Relaxed structures from a DFT study of gaseous WO(OH)2; name: dihydroxooxotungsten

They can include metastable forms and fragments. An ion may have rearranged or come apart. Learned potentials proposed many of the starting structures.

The neutral form of WO(OH)2 (2 H, 3 O and 1 W atoms, singlet), relaxed in ωB97X-D3(BJ):
6
pbc="F F F"
W -0.154 0.101 0.04
O -1.526 1.006 0.396
O 0.582 -0.926 1.408
H 0.326 -1.056 2.323
O 0.523 0.197 -1.691
H 0.25 0.678 -2.475

The cation of WO(OH)2 (2 H, 3 O and 1 W atoms, charge +1, doublet), relaxed in ωB97X-D3(BJ):
6
pbc="F F F"
W -0.032 0.42 0.156
O -1.562 1.026 0.378
O 0.499 -0.771 1.414
H 0.295 -1.372 2.143
O 0.502 0.337 -1.574
H 0.298 0.36 -2.518

The anion of WO(OH)2 (2 H, 3 O and 1 W atoms, charge -1, doublet), relaxed in ωB97X-D3(BJ):
6
pbc="F F F"
W -0.498 0.093 0.043
O -1.801 1.137 0.444
O 0.252 -1.138 1.367
H 0.97 -0.706 1.848
O 0.183 -0.014 -1.789
H 0.894 0.628 -1.914
